Relaxed structures: Co(0001) on TiO2(101) (rutile structure)

The metal film is strained to fit the substrate, and the learned potential PET-MAD placed it. DFT then relaxed the substrate's upper half and the film's two nearest planes, with the rest of the film rigid.

The substrate's slab alone (48 O and 24 Ti atoms), relaxed in r2SCAN+rVV10:
72
Lattice="-5.4516 4.5833 0 -5.4516 -9.1667 0 0 0 27.508" pbc="T T F"
O -4.374 -5.907 5.5
O -7.1 -5.551 5.5
O -4.374 -1.323 5.5
O -7.1 -0.968 5.5
O -1.648 -0.968 5.5
O -4.374 3.26 5.5
Ti -5.825 -6.633 6.308
Ti -8.551 -4.825 6.308
Ti -3.099 -4.825 6.308
Ti -5.825 -2.05 6.308
Ti -3.099 -0.242 6.308
Ti -5.825 2.534 6.308
O -10.203 -3.677 6.947
O -4.751 -3.677 6.947
O -7.477 -3.198 6.947
O -2.025 -3.198 6.947
O -4.751 0.906 6.947
O -2.025 1.386 6.947
O -5.959 -5.957 7.987
O -8.685 -5.501 7.987
O -5.959 -1.374 7.987
O -8.685 -0.917 7.987
O -3.234 -0.917 7.987
O -5.959 3.21 7.987
Ti -7.561 -7.032 8.649
Ti -10.287 -4.426 8.648
Ti -4.836 -4.426 8.648
Ti -7.561 -2.449 8.649
Ti -2.11 -2.449 8.649
Ti -4.836 0.157 8.648
O -6.348 -8.27 9.462
O -6.348 -3.686 9.462
O -9.074 -3.189 9.462
O -3.622 -3.189 9.462
O -6.348 0.897 9.462
O -3.622 1.395 9.462
O -7.539 -5.986 10.417
O -4.813 -5.472 10.417
O -7.539 -1.403 10.417
O -2.087 -1.403 10.417
O -4.813 -0.889 10.417
O -4.813 3.695 10.417
Ti -6.335 -4.74 11.237
Ti -9.06 -2.134 11.237
Ti -3.609 -2.134 11.237
Ti -6.335 -0.157 11.237
Ti -0.883 -0.157 11.237
Ti -3.609 2.449 11.237
O -5.208 -7.791 11.9
O -7.934 -3.667 11.9
O -2.482 -3.667 11.9
O -5.208 -3.208 11.9
O -2.482 0.917 11.9
O -5.208 1.375 11.9
O -9.143 -5.969 12.939
O -3.691 -5.969 12.939
O -6.417 -5.489 12.939
O -3.691 -1.385 12.939
O -6.417 -0.906 12.939
O -0.966 -0.906 12.939
Ti -5.341 -7.117 13.58
Ti -8.067 -4.341 13.58
Ti -2.616 -4.341 13.58
Ti -5.341 -2.533 13.58
Ti -2.616 0.242 13.58
Ti -5.341 2.05 13.58
O -6.793 -7.843 14.387
O -9.519 -3.615 14.387
O -4.068 -3.615 14.387
O -6.793 -3.26 14.387
O -4.068 0.968 14.387
O -6.793 1.324 14.387

The strained film alone (60 Co atoms), relaxed in r2SCAN+rVV10:
60
Lattice="-5.4516 4.5833 0 -5.4516 -9.1667 0 0 0 27.508" pbc="T T F"
Co -6.571 -7.947 16.661
Co -4.39 -7.03 16.661
Co -8.388 -6.419 16.661
Co -6.207 -5.502 16.661
Co -10.205 -4.891 16.661
Co -4.027 -4.586 16.661
Co -8.025 -3.974 16.661
Co -5.844 -3.058 16.661
Co -3.663 -2.141 16.661
Co -7.661 -1.53 16.661
Co -1.483 -1.225 16.661
Co -5.481 -0.613 16.661
Co -3.3 0.303 16.661
Co -7.298 0.914 16.661
Co -5.117 1.831 16.661
Co -5.187 -8.163 18.617
Co -7.004 -6.635 18.617
Co -4.824 -5.719 18.617
Co -8.822 -5.107 18.617
Co -6.641 -4.191 18.617
Co -4.46 -3.274 18.617
Co -8.458 -2.663 18.617
Co -2.28 -2.357 18.617
Co -6.278 -1.746 18.617
Co -4.097 -0.83 18.617
Co -8.095 -0.219 18.617
Co -1.916 0.087 18.617
Co -5.914 0.698 18.617
Co -3.733 1.615 18.617
Co -5.551 3.143 18.617
Co -6.579 -7.952 20.688
Co -4.398 -7.035 20.688
Co -8.396 -6.424 20.688
Co -6.215 -5.507 20.688
Co -10.213 -4.896 20.688
Co -4.034 -4.59 20.688
Co -8.032 -3.979 20.688
Co -5.852 -3.063 20.688
Co -3.671 -2.146 20.688
Co -7.669 -1.535 20.688
Co -1.49 -1.229 20.688
Co -5.488 -0.618 20.688
Co -3.308 0.298 20.688
Co -7.305 0.91 20.688
Co -5.125 1.826 20.688
Co -5.246 -8.155 22.692
Co -7.063 -6.627 22.692
Co -4.882 -5.711 22.692
Co -8.88 -5.1 22.692
Co -6.7 -4.183 22.692
Co -4.519 -3.266 22.692
Co -8.517 -2.655 22.692
Co -2.338 -2.35 22.692
Co -6.336 -1.739 22.692
Co -4.156 -0.822 22.692
Co -8.153 -0.211 22.692
Co -1.975 0.095 22.692
Co -5.973 0.706 22.692
Co -3.792 1.623 22.692
Co -5.609 3.15 22.692
